Relaxed structures from a DFT study of the gas-phase reaction Ru(C2H5)Cp(CO)2 + Si(OH)(CH3)(OSiH3)2 → Ru(OSi(CH3)(OSiH3)2)Cp(CO)2 + C2H6; second reactant: a molecular model of a silanol beside a methyl, surface modeled: a low-k organosilicate

They can include metastable forms and fragments. Learned potentials proposed many of the starting structures.

A free molecule (8 C, 14 H, 5 O, 1 Ru and 3 Si atoms, singlet), relaxed in ωB97X-D3(BJ):
31
pbc="F F F"
Ru 0.45 0.514 1.485
C 0.843 0.573 -3.304
H 1.926 0.417 -3.433
H 0.643 1.65 -3.403
H 0.319 0.046 -4.116
Si 0.288 -0.045 -1.647
O 1.063 0.695 -0.467
O 0.495 -1.691 -1.581
Si 1.826 -2.631 -1.443
H 2.74 -2.42 -2.598
H 1.401 -4.052 -1.408
H 2.574 -2.319 -0.195
O -1.354 0.132 -1.531
Si -2.553 -0.973 -1.418
H -3.835 -0.228 -1.289
H -2.618 -1.847 -2.616
H -2.397 -1.822 -0.206
C -1.693 1.133 1.669
H -2.528 0.617 1.199
C -0.969 2.223 1.122
H -1.098 2.613 0.113
C 0.032 2.632 2.047
H 0.736 3.452 1.913
C -0.082 1.779 3.205
H 0.523 1.84 4.108
C -1.138 0.856 2.972
H -1.486 0.093 3.668
C 2.279 0.336 1.924
O 3.378 0.257 2.215
C 0.217 -1.355 1.461
O 0.019 -2.476 1.555

The reactants' complex (10 C, 20 H, 5 O, 1 Ru and 3 Si atoms, singlet), relaxed in ωB97X-D3(BJ):
39
pbc="F F F"
Ru -1.124 -0.515 -1.549
C 0.659 -1.69 -1.684
H 1.477 -1.121 -2.153
H 1.008 -1.924 -0.664
C 0.464 -3.005 -2.439
H -0.32 -3.632 -1.983
H 0.175 -2.84 -3.489
H 1.393 -3.603 -2.447
C -2.912 0.037 -0.284
H -3.193 1.068 -0.071
C -3.357 -0.743 -1.38
H -4.044 -0.418 -2.161
C -2.742 -2.042 -1.286
H -2.902 -2.88 -1.963
C -1.939 -2.051 -0.109
H -1.333 -2.885 0.244
C -2.019 -0.771 0.504
H -1.531 -0.466 1.427
C -0.997 -0.365 -3.404
O -0.937 -0.286 -4.546
C -0.073 1.003 -1.328
O 0.559 1.952 -1.18
C 1.592 0.758 4.062
H 0.769 0.232 4.569
H 2.517 0.182 4.217
H 1.717 1.744 4.534
Si 1.239 0.943 2.263
O 1.1 -0.556 1.618
H 0.777 -0.635 0.712
O 2.426 1.795 1.537
Si 3.51 1.672 0.313
H 3.177 0.521 -0.566
H 3.497 2.926 -0.476
H 4.867 1.467 0.883
O -0.165 1.751 2.021
Si -0.697 3.254 1.646
H 0.395 4.093 1.097
H -1.786 3.132 0.643
H -1.247 3.896 2.868
